Relaxed structures: F-43m BN(110) on Pnma Sb2S3(100)

9 cells of BN(110) on 2 of Sb2S3(100), with [1-1-4] along [010]; the film is strained by +3.6% and +0.2% in the plane and +0.0% along its normal. The learned potential PET-MAD placed the film on the substrate, for up to three pairs of terminations. DFT then relaxed up to 6 Å on each side of the interface, with the rest of the substrate held and the rest of the film rigid, and the same atoms of each slab alone.

The interface (B99N99S48Sb32), relaxed in r2SCAN+rVV10:
278
Lattice="7.6777 0 0 0 11.2201 0 0 0 50.4" pbc="T T F"
S 0.951 2.081 6.903
S 4.79 2.081 6.903
Sb 2.872 0.428 7.592
Sb 6.71 0.428 7.592
S 2.871 4.945 7.644
S 6.71 4.945 7.644
S 0.956 9.772 8.72
S 4.794 9.772 8.72
Sb 0.952 3.829 8.831
Sb 4.791 3.829 8.831
Sb 2.875 7.598 9.58
Sb 6.714 7.598 9.58
S 2.875 1.307 9.863
S 6.713 1.307 9.863
S 0.954 6.249 10.615
S 4.793 6.249 10.615
Sb 0.949 10.801 10.956
Sb 4.788 10.801 10.956
S 2.873 9.023 11.631
S 6.712 9.023 11.631
S 0.96 3.47 12.633
S 4.799 3.47 12.633
Sb 2.879 5.224 13.286
Sb 6.718 5.224 13.286
S 2.879 0.681 13.557
S 6.718 0.681 13.557
S 0.96 6.979 14.406
S 4.799 6.979 14.406
Sb 0.96 1.948 14.651
Sb 4.799 1.948 14.651
Sb 2.879 9.272 15.307
Sb 6.718 9.272 15.307
S 2.879 4.241 15.551
S 6.718 4.241 15.551
S 0.96 10.539 16.4
S 4.799 10.539 16.4
Sb 0.96 5.997 16.672
Sb 4.799 5.997 16.672
S 2.879 7.751 17.324
S 6.718 7.751 17.324
S 0.96 2.14 18.355
S 4.799 2.14 18.355
Sb 2.879 0.387 19.007
Sb 6.718 0.387 19.007
S 2.879 4.929 19.279
S 6.718 4.929 19.279
S 0.96 9.851 20.128
S 4.799 9.851 20.128
Sb 0.96 3.662 20.372
Sb 4.799 3.662 20.372
Sb 2.879 7.558 21.028
Sb 6.718 7.558 21.028
S 2.879 1.369 21.273
S 6.718 1.369 21.273
S 0.96 6.291 22.122
S 4.799 6.291 22.122
Sb 0.96 10.834 22.393
Sb 4.799 10.834 22.393
S 2.879 9.08 23.046
S 6.718 9.08 23.046
S 0.99 3.504 24.018
S 4.66 3.55 24.086
Sb 2.806 5.305 24.771
Sb 6.612 5.4 24.824
S 2.892 0.644 24.923
S 6.654 0.745 25.014
S 4.806 6.92 25.95
S 0.858 6.983 25.958
Sb 4.798 2.047 26.073
Sb 0.838 2.19 26.079
Sb 2.889 9.858 26.472
Sb 6.675 9.535 26.792
S 6.722 3.993 26.883
S 2.763 4.249 27.065
S 1.01 10.623 27.885
S 4.748 10.772 27.877
Sb 1.077 5.853 28.16
Sb 4.941 6.136 28.411
S 6.581 8.001 28.877
S 2.91 7.449 28.958
N 3.682 0.372 30.827
N 7.11 1.618 30.815
N 2.843 2.854 30.812
N 6.27 4.104 30.819
N 1.997 5.344 30.803
N 5.404 6.559 30.833
B 5.686 8.117 30.849
N 4.54 9.106 30.826
N 0.272 10.354 30.847
B 2.285 6.9 30.852
N 1.112 7.871 30.875
B 0.468 0.586 31.031
B 3.881 1.823 31.024
B 7.308 3.068 31.029
B 3.029 4.311 31.021
B 1.311 9.32 31.038
B 4.727 10.556 31.012
B 6.474 5.549 31.061
B 2.773 0.026 32.03
N 1.519 0.967 32.047
B 6.184 1.266 32.021
N 4.936 2.215 32.038
B 1.923 2.509 32.026
N 0.676 3.457 32.043
B 5.334 3.758 32.031
N 4.078 4.698 32.043
B 1.091 5.016 32.025
N 7.511 5.952 32.047
B 4.478 6.262 32.042
N 3.239 7.206 32.046
B 0.224 7.523 32.04
N 6.634 8.447 32.042
B 3.647 8.756 32.022
N 2.376 9.704 32.046
B 7.033 9.997 32.031
N 5.782 10.944 32.044
N 1.938 5.32 33.346
N 5.346 6.568 33.346
B 2.363 6.893 33.341
B 5.772 8.141 33.342
N 3.637 0.337 33.36
B 0.645 0.645 33.367
N 7.048 1.58 33.353
B 4.06 1.892 33.365
N 2.785 2.827 33.354
B 7.474 3.137 33.366
N 6.2 4.073 33.355
B 3.207 4.387 33.365
B 6.621 5.637 33.368
N 1.079 7.818 33.362
N 4.489 9.064 33.354
B 1.501 9.375 33.367
N 0.222 10.309 33.359
B 4.911 10.619 33.364
B 2.789 0.027 34.62
N 1.51 0.96 34.62
B 6.202 1.274 34.62
N 4.923 2.207 34.62
B 1.936 2.52 34.62
N 0.657 3.454 34.62
B 5.349 3.767 34.62
N 4.07 4.7 34.62
B 1.083 5.014 34.62
N 7.482 5.947 34.62
B 4.496 6.261 34.62
N 3.217 7.194 34.62
B 0.23 7.507 34.62
N 6.629 8.44 34.62
B 3.643 8.754 34.62
N 2.364 9.687 34.62
B 7.055 10.001 34.62
N 5.776 10.934 34.62
N 3.643 0.337 35.896
B 0.657 0.65 35.896
N 7.055 1.583 35.896
B 4.069 1.897 35.896
N 2.79 2.83 35.896
B 7.481 3.144 35.896
N 6.202 4.077 35.896
B 3.216 4.39 35.896
N 1.937 5.324 35.896
B 6.628 5.637 35.896
N 5.349 6.57 35.896
B 2.363 6.884 35.896
N 1.084 7.817 35.896
B 5.775 8.13 35.896
N 4.496 9.064 35.896
B 1.51 9.377 35.896
N 0.231 10.31 35.896
B 4.922 10.624 35.896
B 2.789 0.027 37.172
N 1.51 0.96 37.172
B 6.202 1.274 37.172
N 4.923 2.207 37.172
B 1.936 2.52 37.172
N 0.657 3.454 37.172
B 5.349 3.767 37.172
N 4.07 4.7 37.172
B 1.083 5.014 37.172
N 7.482 5.947 37.172
B 4.496 6.261 37.172
N 3.217 7.194 37.172
B 0.23 7.507 37.172
N 6.629 8.44 37.172
B 3.643 8.754 37.172
N 2.364 9.687 37.172
B 7.055 10.001 37.172
N 5.776 10.934 37.172
N 3.643 0.337 38.449
B 0.657 0.65 38.448
N 7.055 1.583 38.449
B 4.069 1.897 38.448
N 2.79 2.83 38.449
B 7.481 3.144 38.448
N 6.202 4.077 38.449
B 3.216 4.39 38.448
N 1.937 5.324 38.449
B 6.628 5.637 38.448
N 5.349 6.57 38.449
B 2.363 6.884 38.448
N 1.084 7.817 38.449
B 5.775 8.13 38.448
N 4.496 9.064 38.449
B 1.51 9.377 38.448
N 0.231 10.31 38.449
B 4.922 10.624 38.448
B 2.789 0.027 39.724
N 1.51 0.96 39.725
B 6.202 1.274 39.724
N 4.923 2.207 39.725
B 1.936 2.52 39.724
N 0.657 3.454 39.725
B 5.349 3.767 39.724
N 4.07 4.7 39.725
B 1.083 5.014 39.724
N 7.482 5.947 39.725
B 4.496 6.261 39.724
N 3.217 7.194 39.725
B 0.23 7.507 39.724
N 6.629 8.44 39.725
B 3.643 8.754 39.724
N 2.364 9.687 39.725
B 7.055 10.001 39.724
N 5.776 10.934 39.725
N 3.642 0.337 40.991
B 0.652 0.649 40.975
N 7.054 1.583 40.991
B 4.065 1.895 40.975
N 2.789 2.83 40.991
B 7.477 3.142 40.975
N 6.201 4.077 40.991
B 3.212 4.389 40.975
N 1.935 5.324 40.991
B 6.624 5.635 40.975
N 5.348 6.57 40.991
B 2.359 6.882 40.975
N 1.082 7.817 40.991
B 5.771 8.129 40.975
N 4.495 9.064 40.991
B 1.506 9.375 40.975
N 0.229 10.31 40.991
B 4.918 10.622 40.975
B 2.786 0.027 42.318
N 1.532 0.97 42.303
B 6.198 1.273 42.318
N 4.944 2.217 42.303
B 1.933 2.52 42.318
N 0.679 3.463 42.303
B 5.345 3.767 42.318
N 4.091 4.71 42.303
B 1.08 5.013 42.318
N 7.503 5.957 42.303
B 4.492 6.26 42.318
N 3.238 7.203 42.303
B 0.227 7.507 42.318
N 6.65 8.45 42.303
B 3.639 8.753 42.318
N 2.385 9.697 42.303
B 7.051 10 42.318
N 5.797 10.943 42.303
B 0.473 0.583 43.311
B 3.885 1.83 43.311
B 7.298 3.076 43.311
B 3.032 4.323 43.311
B 6.445 5.57 43.311
B 2.179 6.816 43.311
B 5.592 8.063 43.311
B 1.326 9.31 43.311
B 4.739 10.556 43.311
N 3.706 0.369 43.522
N 7.119 1.616 43.522
N 2.853 2.862 43.522
N 6.266 4.109 43.522
N 2 5.356 43.522
N 5.412 6.602 43.522
N 1.147 7.849 43.522
N 4.559 9.096 43.522
N 0.294 10.342 43.522
